Relaxed structures from a DFT study of an adlayer of OH on Si-terminated TiSi(210) (axes b < c < a)

They can include metastable forms and reference structures, such as a clean host or a free molecule. Learned potentials proposed many of the starting structures, and made any amorphous part.

A slab (H12O12Si32Ti32), relaxed in rev-vdW-DF2 with the first 36 atoms held:
88
Lattice="10.9641 0 0 -4.5495 8.8918 0 0 0 25" pbc="T T F"
Si -0.157 1.901 6
Si 4.657 3.206 6
Si -2.432 6.347 6
Si 2.382 7.652 6
Ti 2.087 3.151 6.142
Ti 6.984 4.295 6.142
Ti -0.188 7.597 6.142
Ti 4.709 8.741 6.142
Ti 1.447 0.019 6.636
Ti 6.344 1.162 6.636
Ti -0.828 4.465 6.636
Ti 4.069 5.608 6.636
Si 3.774 1.107 6.778
Si 8.588 2.413 6.778
Si 1.499 5.553 6.778
Si 6.313 6.859 6.778
Si 8.401 0.67 8.426
Si 2.251 1.975 8.426
Si 6.126 5.116 8.426
Si -0.024 6.421 8.426
Ti -0.319 1.92 8.568
Ti 4.578 3.064 8.568
Ti -2.594 6.366 8.568
Ti 2.303 7.51 8.568
Ti 7.73 3.234 9.062
Ti 1.663 4.377 9.062
Ti 5.455 7.68 9.062
Ti -0.612 8.823 9.062
Si 6.182 1.181 9.204
Si -0.907 4.322 9.204
Si 3.907 5.627 9.204
Si -3.182 8.768 9.204
Si -0.155 0.744 10.852
Si 3.72 3.885 10.852
Si -2.43 5.19 10.852
Si 1.445 8.331 10.852
Ti 8.238 0.707 10.947
Ti 2.189 1.823 10.943
Ti 5.963 5.149 10.969
Ti -0.083 6.264 10.96
Ti 5.3 2.012 11.49
Ti -0.774 3.121 11.581
Si 7.625 3.102 11.63
Si 1.497 4.356 11.642
Si 5.346 7.537 11.639
Ti -3.041 7.576 11.593
Si -0.775 8.83 11.602
Ti 2.992 6.437 11.736
Si 1.414 2.579 13.235
Si 6.104 4 13.237
Si -0.847 7.116 13.22
Si 3.838 8.523 13.205
Ti -0.208 0.561 13.434
Ti 1.273 8.468 13.378
Ti 3.553 3.959 13.46
Ti -2.485 5.056 13.462
Ti 0.656 5.14 13.933
Ti 2.944 0.71 13.972
Ti 7.768 1.957 13.97
Ti 5.504 6.423 13.971
Si 5.244 1.908 14.124
Si -0.715 3.053 14.17
Si -2.982 7.478 14.199
Si 2.923 6.587 14.387
O 8.736 3.546 15.015
O 2.464 4.995 15.056
O 6.482 7.95 15.072
O -2.588 6.158 15.186
O 1.684 7.529 15.243
O -0.43 1.737 15.335
O 4.373 2.959 15.303
H 0.954 6.946 15.645
O 4.105 6.852 15.62
O 0.037 5.575 15.735
O 2.544 1.039 15.804
O 7.936 1.298 15.841
H 9.669 1.459 15.766
H 3.698 2.394 15.782
H -0.917 5.83 15.797
H 7.08 5.415 15.868
H 4.119 7.79 15.898
H 8.681 3.617 15.991
H 5.797 4.406 15.985
H 2.433 4.833 16.022
O 6.084 5.343 15.958
H 6.476 8.023 16.049
H 7.313 0.589 16.084
H 1.637 1.299 16.059

A slab (H12O12Si32Ti32), relaxed in rev-vdW-DF2 with the first 36 atoms held:
88
Lattice="10.9641 0 0 -4.5495 8.8918 0 0 0 25" pbc="T T F"
Si -0.157 1.901 6
Si 4.657 3.206 6
Si -2.432 6.347 6
Si 2.382 7.652 6
Ti 2.087 3.151 6.142
Ti 6.984 4.295 6.142
Ti -0.188 7.597 6.142
Ti 4.709 8.741 6.142
Ti 1.447 0.019 6.636
Ti 6.344 1.162 6.636
Ti -0.828 4.465 6.636
Ti 4.069 5.608 6.636
Si 3.774 1.107 6.778
Si 8.588 2.413 6.778
Si 1.499 5.553 6.778
Si 6.313 6.859 6.778
Si 8.401 0.67 8.426
Si 2.251 1.975 8.426
Si 6.126 5.116 8.426
Si -0.024 6.421 8.426
Ti -0.319 1.92 8.568
Ti 4.578 3.064 8.568
Ti -2.594 6.366 8.568
Ti 2.303 7.51 8.568
Ti 7.73 3.234 9.062
Ti 1.663 4.377 9.062
Ti 5.455 7.68 9.062
Ti -0.612 8.823 9.062
Si 6.182 1.181 9.204
Si -0.907 4.322 9.204
Si 3.907 5.627 9.204
Si -3.182 8.768 9.204
Si -0.155 0.744 10.852
Si 3.72 3.885 10.852
Si -2.43 5.19 10.852
Si 1.445 8.331 10.852
Ti 8.234 0.683 10.983
Ti 2.202 1.818 10.971
Ti 5.959 5.151 10.964
Ti -0.093 6.28 10.966
Ti 3.039 6.429 11.456
Ti 5.288 1.971 11.611
Si 7.616 3.098 11.636
Si 1.502 4.371 11.561
Si 5.346 7.534 11.632
Si -0.786 8.807 11.637
Ti -0.81 3.151 11.67
Ti -3.066 7.586 11.73
Si 1.277 2.629 13.162
Si 6.082 3.999 13.222
Si -0.911 7.045 13.28
Ti 1.254 8.335 13.337
Si 3.758 8.309 13.254
Ti 10.653 0.578 13.397
Ti 3.505 3.901 13.439
Ti -2.544 5.047 13.416
Ti 0.733 5.231 13.746
Ti 3.079 0.899 13.871
Ti 7.955 1.845 13.883
Ti 5.499 6.318 13.929
Si 5.524 1.956 14.359
Si -0.658 3.216 14.431
Si 2.857 6.367 14.4
Si -2.975 7.648 14.417
O 4.83 0.417 15.031
O 8.648 3.53 15.013
O 6.304 7.978 14.993
O 3.068 2.711 15.159
O -0.454 1.733 15.312
O -2.791 6.179 15.318
H 2.223 2.971 15.571
O 0.119 4.355 15.586
O -2.33 8.827 15.587
H 9.596 1.433 15.725
H 7.262 5.893 15.723
O 8.111 1.177 15.768
O 5.74 5.607 15.811
O 5.526 2.741 15.894
H 8.324 3.454 15.938
H 5.658 4.631 15.927
H 6.047 8.032 15.939
H 4.772 0.213 15.985
H 7.878 0.25 15.98
H 1.535 0.534 15.952
O 3.304 6.908 15.986
H 4.567 2.819 16.128
H -0.499 4.948 16.059
H 4.083 6.399 16.317

A slab (H14O14Si32Ti32), relaxed in rev-vdW-DF2 with the first 36 atoms held:
92
Lattice="10.9641 0 0 -4.5495 8.8918 0 0 0 25" pbc="T T F"
Si -0.157 1.901 6
Si 4.657 3.206 6
Si -2.432 6.347 6
Si 2.382 7.652 6
Ti 2.087 3.151 6.142
Ti 6.984 4.295 6.142
Ti -0.188 7.597 6.142
Ti 4.709 8.741 6.142
Ti 1.447 0.019 6.636
Ti 6.344 1.162 6.636
Ti -0.828 4.465 6.636
Ti 4.069 5.608 6.636
Si 3.774 1.107 6.778
Si 8.588 2.413 6.778
Si 1.499 5.553 6.778
Si 6.313 6.859 6.778
Si 8.401 0.67 8.426
Si 2.251 1.975 8.426
Si 6.126 5.116 8.426
Si -0.024 6.421 8.426
Ti -0.319 1.92 8.568
Ti 4.578 3.064 8.568
Ti -2.594 6.366 8.568
Ti 2.303 7.51 8.568
Ti 7.73 3.234 9.062
Ti 1.663 4.377 9.062
Ti 5.455 7.68 9.062
Ti -0.612 8.823 9.062
Si 6.182 1.181 9.204
Si -0.907 4.322 9.204
Si 3.907 5.627 9.204
Si -3.182 8.768 9.204
Si -0.155 0.744 10.852
Si 3.72 3.885 10.852
Si -2.43 5.19 10.852
Si 1.445 8.331 10.852
Ti 8.249 0.707 10.972
Ti 2.192 1.832 11.02
Ti 5.974 5.13 10.987
Ti -0.111 6.276 11.007
Ti 5.323 1.99 11.486
Ti -0.764 3.143 11.477
Ti -2.992 7.6 11.461
Si 7.634 3.098 11.637
Si 5.398 7.542 11.589
Si 1.472 4.367 11.655
Ti 3.019 6.412 11.702
Si -0.75 8.835 11.691
Si 3.885 8.416 13.195
Si 1.13 2.682 13.319
Si 6.073 3.791 13.347
Ti 3.486 3.922 13.341
Ti 8.381 5.033 13.33
Si -1.091 7.125 13.342
Ti -0.21 0.535 13.427
Ti 1.281 8.294 13.428
Ti 5.7 6.28 13.71
Ti 2.973 0.846 13.939
Ti 7.877 1.952 13.867
Ti 0.653 5.303 13.949
Si 3.225 6.453 14.391
O 9.762 1.832 14.842
O 3.937 2.557 14.826
Si -1.129 3.625 14.813
O 7.473 6.264 14.878
O 4.866 0.405 15.149
O 2.513 4.94 15.06
Si 5.697 1.991 15.234
Si -2.879 8.051 15.304
O 2.231 7.503 15.359
O 6.417 8.503 15.507
O 4.657 6.417 15.609
H 3.461 2.617 15.685
H 7.49 5.743 15.709
H 7.238 0.281 15.817
O 7.255 1.276 15.816
H 9.702 1.464 15.752
H 1.441 6.935 15.793
H 5.769 7.806 15.79
O 0.378 5.976 15.94
H 0.28 8.723 15.94
O 2.224 0.824 16.002
H 2.293 4.824 16.011
H 1.445 1.405 16.088
H 4.758 5.585 16.113
H -0.492 6.391 16.13
O -0.868 3.598 16.5
O 5.435 2.796 16.702
O -2.23 7.282 16.693
H -0.422 4.435 16.753
H 6.189 2.67 17.303
H -2.028 7.942 17.377

A slab (H14O14Si32Ti32), relaxed in rev-vdW-DF2 with the first 36 atoms held:
92
Lattice="10.9641 0 0 -4.5495 8.8918 0 0 0 25" pbc="T T F"
Si -0.157 1.901 6
Si 4.657 3.206 6
Si -2.432 6.347 6
Si 2.382 7.652 6
Ti 2.087 3.151 6.142
Ti 6.984 4.295 6.142
Ti -0.188 7.597 6.142
Ti 4.709 8.741 6.142
Ti 1.447 0.019 6.636
Ti 6.344 1.162 6.636
Ti -0.828 4.465 6.636
Ti 4.069 5.608 6.636
Si 3.774 1.107 6.778
Si 8.588 2.413 6.778
Si 1.499 5.553 6.778
Si 6.313 6.859 6.778
Si 8.401 0.67 8.426
Si 2.251 1.975 8.426
Si 6.126 5.116 8.426
Si -0.024 6.421 8.426
Ti -0.319 1.92 8.568
Ti 4.578 3.064 8.568
Ti -2.594 6.366 8.568
Ti 2.303 7.51 8.568
Ti 7.73 3.234 9.062
Ti 1.663 4.377 9.062
Ti 5.455 7.68 9.062
Ti -0.612 8.823 9.062
Si 6.182 1.181 9.204
Si -0.907 4.322 9.204
Si 3.907 5.627 9.204
Si -3.182 8.768 9.204
Si -0.155 0.744 10.852
Si 3.72 3.885 10.852
Si -2.43 5.19 10.852
Si 1.445 8.331 10.852
Ti 8.252 0.701 11.018
Ti 2.179 1.839 10.988
Ti 5.959 5.126 11.006
Ti -0.081 6.272 10.973
Ti 5.342 2.015 11.465
Ti -0.753 3.151 11.481
Ti 3.033 6.431 11.483
Si 1.497 4.376 11.638
Si -0.753 8.851 11.591
Si 7.659 3.111 11.69
Si 5.335 7.528 11.653
Ti -3.062 7.587 11.703
Si -0.929 7.113 13.198
Ti -0.261 0.531 13.339
Si 1.144 2.708 13.346
Si 6.076 3.838 13.343
Ti 3.506 3.851 13.332
Si 3.772 8.244 13.323
Ti -2.56 5.075 13.423
Ti 1.248 8.402 13.426
Ti 2.944 0.943 13.707
Ti 7.914 1.916 13.937
Ti 0.718 5.248 13.87
Ti 5.615 6.319 13.948
Si -2.911 7.725 14.39
O 9.865 1.697 14.826
Si 3.215 5.848 14.819
O 1.722 6.844 14.846
O 3.967 2.391 14.873
O 8.666 3.709 15.146
O 6.411 8.038 15.06
Si -0.526 3.455 15.237
Si 5.781 1.845 15.299
O -2.64 6.307 15.36
O 5.172 0.229 15.506
O 2.45 0.018 15.605
H 9.639 1.274 15.686
H 3.554 2.708 15.704
H 4.227 0.11 15.786
O -0.198 5.135 15.819
H -1.016 5.703 15.817
H 7.4 6.003 15.792
H 1.389 7.013 15.756
H 8.179 4.027 15.932
O 5.999 5.702 15.94
O 7.451 1.327 16.001
H 6.187 7.919 16.01
H 7.472 0.354 16.082
H 1.833 0.587 16.109
H 5.825 4.754 16.127
O 3.343 6.073 16.507
O -0.027 2.769 16.704
O 5.532 2.825 16.685
H 4.283 5.95 16.759
H 0.311 3.451 17.307
H 6.186 2.604 17.37

A slab (H14O14Si32Ti32), relaxed in rev-vdW-DF2 with the first 36 atoms held:
92
Lattice="10.9641 0 0 -4.5495 8.8918 0 0 0 25" pbc="T T F"
Si -0.157 1.901 6
Si 4.657 3.206 6
Si -2.432 6.347 6
Si 2.382 7.652 6
Ti 2.087 3.151 6.142
Ti 6.984 4.295 6.142
Ti -0.188 7.597 6.142
Ti 4.709 8.741 6.142
Ti 1.447 0.019 6.636
Ti 6.344 1.162 6.636
Ti -0.828 4.465 6.636
Ti 4.069 5.608 6.636
Si 3.774 1.107 6.778
Si 8.588 2.413 6.778
Si 1.499 5.553 6.778
Si 6.313 6.859 6.778
Si 8.401 0.67 8.426
Si 2.251 1.975 8.426
Si 6.126 5.116 8.426
Si -0.024 6.421 8.426
Ti -0.319 1.92 8.568
Ti 4.578 3.064 8.568
Ti -2.594 6.366 8.568
Ti 2.303 7.51 8.568
Ti 7.73 3.234 9.062
Ti 1.663 4.377 9.062
Ti 5.455 7.68 9.062
Ti -0.612 8.823 9.062
Si 6.182 1.181 9.204
Si -0.907 4.322 9.204
Si 3.907 5.627 9.204
Si -3.182 8.768 9.204
Si -0.155 0.744 10.852
Si 3.72 3.885 10.852
Si -2.43 5.19 10.852
Si 1.445 8.331 10.852
Ti 8.221 0.687 10.998
Ti 2.203 1.812 10.97
Ti 5.98 5.155 11.003
Ti -0.095 6.282 10.989
Ti 5.306 1.992 11.484
Ti -3.024 7.6 11.464
Si 7.595 3.1 11.627
Si 1.492 4.351 11.569
Ti 3.038 6.413 11.645
Si 5.374 7.565 11.636
Ti -0.803 3.125 11.717
Si -0.769 8.825 11.672
Si 1.361 2.627 13.2
Si 6.051 3.854 13.303
Ti 8.389 4.989 13.341
Si -1.191 7.105 13.319
Si 3.793 8.386 13.297
Ti -0.285 0.641 13.42
Ti 3.539 3.88 13.373
Ti 1.192 8.281 13.415
Ti 0.648 5.405 13.678
Ti 5.769 6.453 13.823
Ti 3.038 0.8 13.937
Ti 7.81 1.929 13.895
Si -0.656 3.243 14.353
Si 3.289 6.178 14.413
O 4.055 2.442 14.877
O 7.566 6.095 14.936
O 8.684 3.595 15.045
O 1.722 6.813 14.987
Si 5.652 1.722 15.104
O 6.428 8.184 15.075
O 4.753 0.148 15.19
Si -2.802 7.918 15.298
O -0.349 1.867 15.354
O 2.966 4.643 15.395
O 0.175 4.461 15.544
H 2.023 4.489 15.646
H 3.657 2.835 15.69
H 1.208 1.257 15.844
H 9.686 1.536 15.786
H 7.514 5.608 15.783
O 4.412 6.676 15.76
H 5.754 8.041 15.785
O 2.043 0.708 15.88
H 1.534 6.881 15.95
O 8.313 1.276 15.982
H 8.473 3.44 15.991
H -0.452 5.015 16.048
H 8.18 0.317 16.074
H 0.011 8.638 16.061
H 4.435 5.943 16.408
O 5.764 2.022 16.764
O -2.372 7.255 16.811
H 6.713 1.892 16.986
H -2.214 7.966 17.455

A slab (H14O14Si32Ti32), relaxed in rev-vdW-DF2 with the first 36 atoms held:
92
Lattice="10.9641 0 0 -4.5495 8.8918 0 0 0 25" pbc="T T F"
Si -0.157 1.901 6
Si 4.657 3.206 6
Si -2.432 6.347 6
Si 2.382 7.652 6
Ti 2.087 3.151 6.142
Ti 6.984 4.295 6.142
Ti -0.188 7.597 6.142
Ti 4.709 8.741 6.142
Ti 1.447 0.019 6.636
Ti 6.344 1.162 6.636
Ti -0.828 4.465 6.636
Ti 4.069 5.608 6.636
Si 3.774 1.107 6.778
Si 8.588 2.413 6.778
Si 1.499 5.553 6.778
Si 6.313 6.859 6.778
Si 8.401 0.67 8.426
Si 2.251 1.975 8.426
Si 6.126 5.116 8.426
Si -0.024 6.421 8.426
Ti -0.319 1.92 8.568
Ti 4.578 3.064 8.568
Ti -2.594 6.366 8.568
Ti 2.303 7.51 8.568
Ti 7.73 3.234 9.062
Ti 1.663 4.377 9.062
Ti 5.455 7.68 9.062
Ti -0.612 8.823 9.062
Si 6.182 1.181 9.204
Si -0.907 4.322 9.204
Si 3.907 5.627 9.204
Si -3.182 8.768 9.204
Si -0.155 0.744 10.852
Si 3.72 3.885 10.852
Si -2.43 5.19 10.852
Si 1.445 8.331 10.852
Ti 8.246 0.709 10.947
Ti 5.971 5.155 10.948
Ti 2.186 1.81 10.97
Ti -0.089 6.256 10.97
Si 7.601 3.096 11.57
Si 1.487 4.352 11.638
Si 5.327 7.543 11.57
Si -0.788 8.797 11.637
Ti 5.276 1.949 11.699
Ti -0.788 3.134 11.655
Ti 3.002 6.395 11.698
Ti -3.062 7.58 11.655
Si 1.321 2.554 13.223
Si 6.067 3.996 13.177
Si -0.953 6.999 13.222
Si 3.793 8.442 13.176
Ti -0.272 0.556 13.353
Ti 3.519 3.867 13.426
Ti -2.547 5 13.353
Ti 1.244 8.312 13.424
Ti 7.908 2.019 13.781
Ti 5.633 6.465 13.781
Ti 2.961 0.772 13.93
Ti 0.687 5.219 13.931
Si -3.041 7.635 14.349
Si 5.424 2.046 14.421
Si -0.765 3.19 14.351
Si 3.149 6.493 14.42
O 4.738 0.503 15.02
O 9.735 1.572 14.976
O 8.587 3.703 15.013
O 2.462 4.95 15.022
O 7.46 6.018 14.975
O 6.312 8.148 15.011
O 4.438 3.118 15.365
O 2.164 7.566 15.366
O 6.813 1.848 15.621
O 4.538 6.294 15.62
O 0.177 3.611 15.732
O -2.096 8.06 15.727
H 3.645 2.565 15.777
H 1.373 7.015 15.777
H 6.893 0.908 15.896
H 9.862 1.366 15.925
O 2.49 1.639 15.903
H 8.138 3.483 15.859
H 4.617 5.354 15.894
H 7.585 5.811 15.924
O 0.213 6.083 15.9
H -0.588 6.642 15.947
H 5.868 7.934 15.861
H 4.634 0.218 15.954
H 1.688 2.198 15.95
H 2.359 4.668 15.956
H 2.286 0.101 16.111
H 0.008 4.542 16.116

A slab (H16O16Si32Ti32), relaxed in rev-vdW-DF2 with the first 36 atoms held:
96
Lattice="10.9641 0 0 -4.5495 8.8918 0 0 0 25" pbc="T T F"
Si -0.157 1.901 6
Si 4.657 3.206 6
Si -2.432 6.347 6
Si 2.382 7.652 6
Ti 2.087 3.151 6.142
Ti 6.984 4.295 6.142
Ti -0.188 7.597 6.142
Ti 4.709 8.741 6.142
Ti 1.447 0.019 6.636
Ti 6.344 1.162 6.636
Ti -0.828 4.465 6.636
Ti 4.069 5.608 6.636
Si 3.774 1.107 6.778
Si 8.588 2.413 6.778
Si 1.499 5.553 6.778
Si 6.313 6.859 6.778
Si 8.401 0.67 8.426
Si 2.251 1.975 8.426
Si 6.126 5.116 8.426
Si -0.024 6.421 8.426
Ti -0.319 1.92 8.568
Ti 4.578 3.064 8.568
Ti -2.594 6.366 8.568
Ti 2.303 7.51 8.568
Ti 7.73 3.234 9.062
Ti 1.663 4.377 9.062
Ti 5.455 7.68 9.062
Ti -0.612 8.823 9.062
Si 6.182 1.181 9.204
Si -0.907 4.322 9.204
Si 3.907 5.627 9.204
Si -3.182 8.768 9.204
Si -0.155 0.744 10.852
Si 3.72 3.885 10.852
Si -2.43 5.19 10.852
Si 1.445 8.331 10.852
Ti 8.255 0.673 11.005
Ti 2.171 1.85 11.005
Ti 5.98 5.119 11.005
Ti -0.103 6.296 11.005
Ti 5.339 2.001 11.454
Ti -0.733 3.158 11.451
Ti 3.064 6.447 11.453
Ti -3.008 7.604 11.451
Si 7.667 3.088 11.65
Si 1.51 4.407 11.651
Si 5.392 7.534 11.65
Si -0.765 8.852 11.651
Si 1.114 2.743 13.317
Si 6.087 3.742 13.319
Si -1.161 7.188 13.317
Si 3.812 8.188 13.319
Ti -0.265 0.554 13.401
Ti 3.508 3.903 13.4
Ti -2.54 5 13.401
Ti 1.233 8.348 13.401
Ti 2.792 0.869 13.809
Ti 7.821 1.751 13.808
Ti 0.517 5.315 13.808
Ti 5.546 6.197 13.808
O 9.717 1.875 14.743
O 4 2.334 14.742
O 7.442 6.321 14.743
O 1.726 6.779 14.742
Si 5.742 1.804 15.244
Si -0.655 3.596 15.245
Si 3.467 6.25 15.243
Si -2.93 8.041 15.244
O 5.154 0.203 15.604
H 9.71 1.349 15.578
H 3.57 2.639 15.577
O 8.668 4.059 15.605
O 2.88 4.65 15.605
H 7.436 5.795 15.578
H 1.295 7.083 15.577
O 6.394 8.505 15.604
H 4.234 0.177 15.942
O 2.273 0.737 15.924
O 7.411 1.404 15.924
H 8.107 3.327 15.94
H 1.959 4.624 15.942
O -0.003 5.183 15.924
O 5.136 5.852 15.925
H 5.832 7.774 15.939
H 7.518 0.455 16.182
H 1.565 1.377 16.182
H 5.243 4.904 16.184
H -0.711 5.824 16.182
O 0.052 2.748 16.573
O 5.47 2.873 16.574
O -2.222 7.193 16.573
O 3.195 7.322 16.572
H 6.116 2.706 17.28
H 0.295 3.368 17.281
H 3.842 7.155 17.278
H -1.979 7.813 17.28

A slab (H16O16Si32Ti32), relaxed in rev-vdW-DF2 with the first 36 atoms held:
96
Lattice="10.9641 0 0 -4.5495 8.8918 0 0 0 25" pbc="T T F"
Si -0.157 1.901 6
Si 4.657 3.206 6
Si -2.432 6.347 6
Si 2.382 7.652 6
Ti 2.087 3.151 6.142
Ti 6.984 4.295 6.142
Ti -0.188 7.597 6.142
Ti 4.709 8.741 6.142
Ti 1.447 0.019 6.636
Ti 6.344 1.162 6.636
Ti -0.828 4.465 6.636
Ti 4.069 5.608 6.636
Si 3.774 1.107 6.778
Si 8.588 2.413 6.778
Si 1.499 5.553 6.778
Si 6.313 6.859 6.778
Si 8.401 0.67 8.426
Si 2.251 1.975 8.426
Si 6.126 5.116 8.426
Si -0.024 6.421 8.426
Ti -0.319 1.92 8.568
Ti 4.578 3.064 8.568
Ti -2.594 6.366 8.568
Ti 2.303 7.51 8.568
Ti 7.73 3.234 9.062
Ti 1.663 4.377 9.062
Ti 5.455 7.68 9.062
Ti -0.612 8.823 9.062
Si 6.182 1.181 9.204
Si -0.907 4.322 9.204
Si 3.907 5.627 9.204
Si -3.182 8.768 9.204
Si -0.155 0.744 10.852
Si 3.72 3.885 10.852
Si -2.43 5.19 10.852
Si 1.445 8.331 10.852
Ti 8.254 0.678 11.005
Ti 2.168 1.85 11.004
Ti 5.978 5.121 11.009
Ti -0.103 6.292 11
Ti -0.739 3.159 11.449
Ti 3.065 6.447 11.45
Ti -3.009 7.602 11.449
Ti 5.338 2.001 11.452
Si -0.756 8.841 11.633
Si 7.659 3.092 11.654
Si 1.512 4.407 11.654
Si 5.388 7.537 11.651
Si 1.089 2.763 13.322
Si 6.073 3.746 13.34
Si -1.166 7.191 13.306
Si 3.805 8.193 13.318
Ti -0.288 0.568 13.399
Ti 3.501 3.887 13.429
Ti -2.553 5.005 13.396
Ti 1.238 8.313 13.413
Ti 2.714 0.831 13.729
Ti 7.827 1.764 13.811
Ti 0.472 5.298 13.806
Ti 5.575 6.221 13.82
O 3.966 2.216 14.673
O 1.742 6.694 14.732
O 9.71 1.882 14.761
O 7.483 6.345 14.756
Si 3.488 6.243 15.248
Si 5.721 1.81 15.257
Si -0.701 3.623 15.279
Si -2.952 8.098 15.254
H 3.372 2.174 15.472
O 5.229 0.157 15.551
H 9.711 1.347 15.591
H 7.528 5.807 15.583
H 1.311 6.965 15.579
O 6.37 8.507 15.637
O 8.626 4.062 15.653
O 3.009 4.61 15.669
H 4.317 0.002 15.864
O 2.195 0.868 15.919
O 7.378 1.455 15.888
O -0.04 5.215 15.934
O 5.191 5.973 15.947
H 8.068 3.346 16.031
H 2.08 4.518 15.965
H 5.847 7.742 15.971
H 7.474 0.53 16.217
H 1.432 1.448 16.169
H 5.442 5.065 16.22
H -0.741 5.859 16.195
O 0.022 2.778 16.6
O 5.455 2.832 16.599
H 4.59 3.281 16.579
O -2.198 7.301 16.585
O 3.162 7.305 16.566
H 0.25 3.389 17.319
H 3.806 7.179 17.282
H -2.009 7.926 17.305

A slab (H16O16Si32Ti32), relaxed in rev-vdW-DF2 with the first 36 atoms held:
96
Lattice="10.9641 0 0 -4.5495 8.8918 0 0 0 25" pbc="T T F"
Si -0.157 1.901 6
Si 4.657 3.206 6
Si -2.432 6.347 6
Si 2.382 7.652 6
Ti 2.087 3.151 6.142
Ti 6.984 4.295 6.142
Ti -0.188 7.597 6.142
Ti 4.709 8.741 6.142
Ti 1.447 0.019 6.636
Ti 6.344 1.162 6.636
Ti -0.828 4.465 6.636
Ti 4.069 5.608 6.636
Si 3.774 1.107 6.778
Si 8.588 2.413 6.778
Si 1.499 5.553 6.778
Si 6.313 6.859 6.778
Si 8.401 0.67 8.426
Si 2.251 1.975 8.426
Si 6.126 5.116 8.426
Si -0.024 6.421 8.426
Ti -0.319 1.92 8.568
Ti 4.578 3.064 8.568
Ti -2.594 6.366 8.568
Ti 2.303 7.51 8.568
Ti 7.73 3.234 9.062
Ti 1.663 4.377 9.062
Ti 5.455 7.68 9.062
Ti -0.612 8.823 9.062
Si 6.182 1.181 9.204
Si -0.907 4.322 9.204
Si 3.907 5.627 9.204
Si -3.182 8.768 9.204
Si -0.155 0.744 10.852
Si 3.72 3.885 10.852
Si -2.43 5.19 10.852
Si 1.445 8.331 10.852
Ti 8.248 0.672 10.993
Ti 2.165 1.848 11.018
Ti 5.971 5.121 11.009
Ti -0.116 6.304 11.024
Ti 5.333 1.991 11.417
Ti -0.72 3.161 11.448
Ti 3.069 6.438 11.504
Ti -3 7.603 11.455
Si 7.695 3.08 11.634
Si 5.407 7.549 11.618
Si 1.498 4.422 11.681
Si -0.779 8.853 11.671
Si 6.114 3.656 13.232
Si 3.803 8.181 13.25
Ti 1.246 8.356 13.327
Ti 10.647 0.592 13.409
Si 1.129 2.782 13.359
Ti 8.317 5.058 13.411
Si -1.178 7.197 13.377
Ti 3.51 3.996 13.49
Ti 5.5 6.135 13.681
Ti 7.708 1.654 13.802
Ti 2.764 0.86 13.859
Ti 0.661 5.39 13.935
O 9.602 1.97 14.672
O 3.954 2.31 14.826
O 7.229 6.34 14.815
O 1.521 7.105 15.001
Si -0.715 3.656 15.217
O 4.518 5.037 15.231
Si -3.104 8.083 15.281
Si 5.727 1.579 15.433
Si 2.976 5.959 15.394
H 9.578 1.462 15.521
O 8.604 4.171 15.527
O 6.233 8.626 15.513
H 3.444 2.499 15.647
H 7.356 5.799 15.63
H 1.041 7.572 15.739
H 7.946 3.496 15.791
H 5.47 8.033 15.767
H 4.949 4.382 15.869
O 2.127 0.78 15.96
O 7.429 1.234 15.975
O -0.112 5.209 15.985
H 7.644 0.271 16.071
O 3.862 7.345 16.111
H 1.406 1.427 16.175
H -0.836 5.852 16.168
O 4.999 0.362 16.398
O 5.705 3.007 16.449
H 4.023 0.442 16.453
O -0.057 2.749 16.524
O -2.476 7.235 16.639
H 1.494 5.258 16.874
O 2.474 5.329 16.878
H 3.868 7.136 17.068
H 0.271 3.335 17.225
H 6.147 2.851 17.303
H -2.193 7.848 17.337

A slab (H16O16Si32Ti32), relaxed in rev-vdW-DF2 with the first 36 atoms held:
96
Lattice="10.9641 0 0 -4.5495 8.8918 0 0 0 25" pbc="T T F"
Si -0.157 1.901 6
Si 4.657 3.206 6
Si -2.432 6.347 6
Si 2.382 7.652 6
Ti 2.087 3.151 6.142
Ti 6.984 4.295 6.142
Ti -0.188 7.597 6.142
Ti 4.709 8.741 6.142
Ti 1.447 0.019 6.636
Ti 6.344 1.162 6.636
Ti -0.828 4.465 6.636
Ti 4.069 5.608 6.636
Si 3.774 1.107 6.778
Si 8.588 2.413 6.778
Si 1.499 5.553 6.778
Si 6.313 6.859 6.778
Si 8.401 0.67 8.426
Si 2.251 1.975 8.426
Si 6.126 5.116 8.426
Si -0.024 6.421 8.426
Ti -0.319 1.92 8.568
Ti 4.578 3.064 8.568
Ti -2.594 6.366 8.568
Ti 2.303 7.51 8.568
Ti 7.73 3.234 9.062
Ti 1.663 4.377 9.062
Ti 5.455 7.68 9.062
Ti -0.612 8.823 9.062
Si 6.182 1.181 9.204
Si -0.907 4.322 9.204
Si 3.907 5.627 9.204
Si -3.182 8.768 9.204
Si -0.155 0.744 10.852
Si 3.72 3.885 10.852
Si -2.43 5.19 10.852
Si 1.445 8.331 10.852
Ti 8.249 0.667 11.021
Ti 2.162 1.857 10.977
Ti 5.974 5.114 11.01
Ti -0.147 6.313 11.087
Ti 5.366 2.019 11.436
Ti -0.739 3.165 11.495
Ti 3.071 6.457 11.459
Ti -2.987 7.612 11.463
Si 3.794 0.025 11.636
Si 1.526 4.409 11.607
Si 7.677 3.093 11.684
Si 5.392 7.527 11.653
Si 1.136 2.712 13.228
Ti -0.251 0.566 13.293
Si 6.088 3.734 13.336
Ti 3.507 3.836 13.399
Si -1.186 7.312 13.358
Si 3.815 8.17 13.365
Ti 1.242 8.333 13.407
Ti -2.583 5.064 13.494
Ti 0.403 5.147 13.715
Ti 2.657 0.824 13.836
Ti 5.463 6.162 13.82
Ti 7.878 1.753 13.873
O 4.002 2.197 14.695
O -1.153 6.051 14.73
O 1.593 6.583 14.741
O 7.236 6.455 14.841
O 9.819 1.686 14.862
Si 5.743 1.74 15.229
Si -0.612 3.359 15.187
Si 3.361 6.097 15.248
Si -3.233 8.258 15.441
H 3.576 2.5 15.535
O 5.221 0.119 15.621
H 9.984 1.012 15.602
O 8.73 3.878 15.6
O 2.853 4.459 15.561
H -1.465 6.385 15.636
H 1.204 6.99 15.55
H 7.088 5.941 15.669
H 4.272 0.048 15.848
H 1.915 4.29 15.801
O 5.029 5.722 15.949
O 2.171 0.862 16.046
O 7.406 1.395 15.966
H 8.182 3.195 16.048
H 7.526 0.448 16.21
H 5.129 4.761 16.167
H 1.563 1.601 16.29
O 6.246 8.569 16.291
H 5.675 7.777 16.357
O 5.412 2.814 16.539
O 3.041 7.13 16.59
O -2.324 7.311 16.607
O 0.203 3.011 16.663
H 6.039 2.67 17.267
H 3.653 6.929 17.318
H -1.958 7.885 17.302
H -0.297 2.686 17.434
